Relaxed surfaces of MgMnSi2O6 (C2/c)

Miller indices refer to the conventional cell with roughly a = 10.1 Å, b = 9.3 Å, c = 5.5 Å, beta = 111.6°. A slab's termination, or an adsorbate's site, needn't be the most stable one. Unless it was free, the lattice is the bulk crystal's, which may come from another functional.

A (110) slab with OH added as an adsorbate (1 H, 4 Mg, 4 Mn, 25 O and 8 Si atoms, net moment 1 μB), relaxed in r2SCAN with the first 30 atoms held:
42
Lattice="5.379 0 0 1.9355 6.5053 0 0 0 26.9973" pbc="T T F"
O 5.482 0.844 5.913
Mn 6.701 5.577 6.444
O 5.705 3.666 6.497
Si 5.592 2.084 6.893
O 5.047 6.222 7.473
O 4.101 2.22 7.732
Mg 4.272 4.405 7.722
O 1.418 1.795 8.023
O 2.45 5.108 8.115
Si 2.927 1.131 8.211
Si 2.434 4.973 9.71
O 2.997 1 9.811
O 3.949 4.273 9.881
O 1.222 3.929 10.147
Mg 1.299 1.608 10.542
O 2.348 6.275 10.664
Si 5.149 3.952 10.971
O 5.072 2.432 11.448
Mn 4.019 0.626 11.548
O 5.134 5.116 12.086
O 2.179 1.388 12.41
Mn 3.293 5.878 12.947
O 2.24 4.072 13.047
Si 2.164 2.552 13.525
O 4.965 0.229 13.832
Mg 6.014 4.896 13.954
O 6.091 2.575 14.349
O 3.363 2.232 14.614
O 4.316 5.505 14.685
Si 4.879 1.531 14.786
Si 4.34 5.341 16.286
O 4.907 1.282 16.356
O 5.852 4.705 16.53
O 3.2 4.224 16.753
O 2.164 0.224 17.127
Mg 3.274 1.974 17.244
Si 1.722 4.349 17.566
Mn 0.576 0.877 18.025
O 1.588 2.781 18.014
O 1.924 5.63 18.532
O 4.468 1.648 18.88
H 4.13 1.036 19.541

A (110) slab (4 Mg, 4 Mn, 24 O and 8 Si atoms), relaxed in r2SCAN with the first 30 atoms held:
40
Lattice="5.379 0 0 1.9355 6.5053 0 0 0 26.9973" pbc="T T F"
O 5.482 0.844 5.913
Mn 6.701 5.577 6.444
O 5.705 3.666 6.497
Si 5.592 2.084 6.893
O 5.047 6.222 7.473
O 4.101 2.22 7.732
Mg 4.272 4.405 7.722
O 1.418 1.795 8.023
O 2.45 5.108 8.115
Si 2.927 1.131 8.211
Si 2.434 4.973 9.71
O 2.997 1 9.811
O 3.949 4.273 9.881
O 1.222 3.929 10.147
Mg 1.299 1.608 10.542
O 2.348 6.275 10.664
Si 5.149 3.952 10.971
O 5.072 2.432 11.448
Mn 4.019 0.626 11.548
O 5.134 5.116 12.086
O 2.179 1.388 12.41
Mn 3.293 5.878 12.947
O 2.24 4.072 13.047
Si 2.164 2.552 13.525
O 4.965 0.229 13.832
Mg 6.014 4.896 13.954
O 6.091 2.575 14.349
O 3.363 2.232 14.614
O 4.316 5.505 14.685
Si 4.879 1.531 14.786
Si 4.389 5.367 16.284
O 4.863 1.393 16.38
O 5.902 4.705 16.464
Mg 3.04 2.092 16.776
O 3.216 4.277 16.765
O 2.27 0.274 17.025
Si 1.723 4.415 17.599
Mn 0.613 0.924 18.049
O 1.605 2.834 17.997
O 1.832 5.656 18.576
